Relaxed structures from a DFT study of the aqueous cleavage of the Si-H bond of Si(SiH3)(OH)2-H (a cluster model of silicon) by OH⁻; 3 further explicit waters

They can include metastable forms and fragments. Learned potentials proposed many of the starting structures.

The reactants' complex (13 H, 6 O and 2 Si atoms, charge -1, singlet), relaxed in B3LYP-D4 in a continuum of water:
21
pbc="F F F"
O -1.443 -0.697 -0.654
Si -0.9 0.508 -1.559
O -0.908 1.992 -0.789
Si 1.316 0.1 -2.296
H -1.742 0.766 -2.77
O 0.335 -2.116 0.615
O -2.413 -0.069 1.717
O 1.816 -0.145 1.759
O -0.273 1.692 1.876
H -0.354 -1.598 0.081
H -0.607 1.973 0.155
H 2.32 0.254 -1.202
H 1.496 -1.276 -2.847
H 1.727 1.044 -3.378
H 0.809 -2.661 -0.03
H -2.085 -0.342 0.803
H -2.329 -0.863 2.265
H 1.327 -0.893 1.323
H 2.442 0.161 1.085
H 0.507 1.087 1.87
H -1.044 1.084 1.974

The products' complex (13 H, 6 O and 2 Si atoms, charge -1, singlet), relaxed in B3LYP-D4 in a continuum of water:
21
pbc="F F F"
O -0.176 -1.215 -0.289
Si -0.623 -0.237 0.887
O 0.177 -0.472 2.324
Si -0.321 1.999 0.212
H -4.103 0.341 -1.066
O -2.202 -0.444 1.399
O -0.853 -0.718 -2.801
O 2.897 -0.64 1.925
O 2.398 -1.594 -0.574
H -0.61 -0.88 -1.84
H 1.162 -0.51 2.252
H 1.118 2.283 -0.067
H -1.061 2.307 -1.048
H -0.764 3.004 1.223
H -2.877 -0.372 0.708
H -3.478 0.081 -1.417
H -0.905 0.246 -2.881
H 3.297 0.241 1.868
H 2.833 -0.957 0.986
H 1.398 -1.444 -0.508
H 2.695 -1.019 -1.295

An intermediate (13 H, 6 O and 2 Si atoms, charge -1, singlet), relaxed in B3LYP-D4 in a continuum of water:
21
pbc="F F F"
O -1.279 0.739 -0.18
Si -0.638 -0.85 -0.308
O 0.922 -0.089 -0.685
Si -0.779 -2.058 -2.351
H -2.051 -1.432 0.056
O 0.053 -1.635 1.056
O 2.037 1.821 0.868
O -0.414 3.189 0.638
O 1.495 -0.079 2.875
H -2.216 0.71 0.059
H 1.606 -0.738 -0.9
H 0.399 -2.118 -3.275
H -1.902 -1.503 -3.174
H -1.165 -3.481 -2.091
H -0.603 -2.16 1.538
H 1.301 2.47 0.878
H 1.68 1.112 0.268
H -0.731 2.314 0.297
H -0.447 3.782 -0.127
H 1.748 0.67 2.291
H 0.986 -0.664 2.269

An intermediate (13 H, 6 O and 2 Si atoms, charge -1, singlet), relaxed in B3LYP-D4 in a continuum of water:
21
pbc="F F F"
O -1.307 0.326 1.716
Si -0.538 -0.807 0.805
O -1.107 -0.698 -0.742
Si -1.082 -2.868 1.776
H 2.226 0.449 -1.013
O 0.85 -0.857 -2.619
O 0.808 2.491 -1.185
O 1.092 -0.632 0.816
O -0.745 2.871 1.01
H 1.479 -0.316 -2.043
H -0.454 -0.797 -1.484
H -0.56 -2.974 3.167
H -0.497 -3.989 0.989
H -2.556 -3.077 1.831
H -1.127 1.282 1.496
H 1.386 1.666 -1.115
H 0.681 -0.299 -3.394
H 0.227 2.312 -1.941
H 1.575 -0.154 0.041
H -0.155 2.755 0.218
H -0.195 3.316 1.672
